Crystal record: Sc2ZrPt3 (Immm)

This crystal was modelled from Sc2HfPt3 (Immm; itself a constructed crystal) by replacing Hf by Zr.

Method
The geometry is from r2SCAN (500 eV cutoff) under symmetry constraints. Values from the hybrid HSE06 and PBEsol follow a separate relaxation.

Computing times, on virtual CPUs of a shared AMD EPYC server
Method | k-points | One run
r2SCAN | 10×10×10 | 92 s on 1 CPU
PBEsol | 10×10×10 | 54 s on 1 CPU
HSE06 | 8×8×8 | 40 s on 8 CPUs
One run is the wall time to compute the 6-atom cell from scratch, at fixed geometry with those k-points, plus any analysis of its bands, orbitals and charges, which differs between methods.

HSE06 tends to make a metal's bands too wide and its moments too large, so a GGA is often nearer to measurement. The density of states is a broadened average over interpolated bands, and can be 20% or more from the value at the Fermi level itself.

Structure
data_Sc2ZrPt3
_symmetry_space_group_name_H-M 'Immm'
_symmetry_Int_Tables_number 71
_cell_length_a 3.463
_cell_length_b 4.308
_cell_length_c 15.108
_cell_angle_alpha 90
_cell_angle_beta 90
_cell_angle_gamma 90
loop_
_atom_site_label
_atom_site_fract_x
_atom_site_fract_y
_atom_site_fract_z
Sc1 0 0 0.3217
Zr1 0.5 0 0
Pt1 0 0.5 0
Pt2 0 0 0.1411

Properties
Property | Method and value
Formation energy (eV/atom) | r2SCAN gives −1.267, HSE06 gives −1.331, PBEsol gives −1.144
Volume per atom (Å³) | r2SCAN gives 18.78, HSE06 gives 18.73, PBEsol gives 18.38
Bulk modulus (GPa) | PBEsol gives 152
Density of states at E_F (states/eV per atom) | r2SCAN gives 0.50, HSE06 gives 0.38, PBEsol gives 0.52
Shear modulus (GPa) | PBEsol gives 47
Debye temperature from elasticity (K) | PBEsol gives 257

It has no band gap in r2SCAN. It has none in HSE06 either. The machine-learned potential SevenNet-l3i5 disagrees on the shear modulus, giving 29 GPa.

Stability
At 0 K, r2SCAN finds no imaginary vibration at the zone centre, though the machine-learned potential SevenNet-l3i5 finds it unstable, with imaginary vibration in a supercell of 24 atoms (down to 51i cm⁻¹).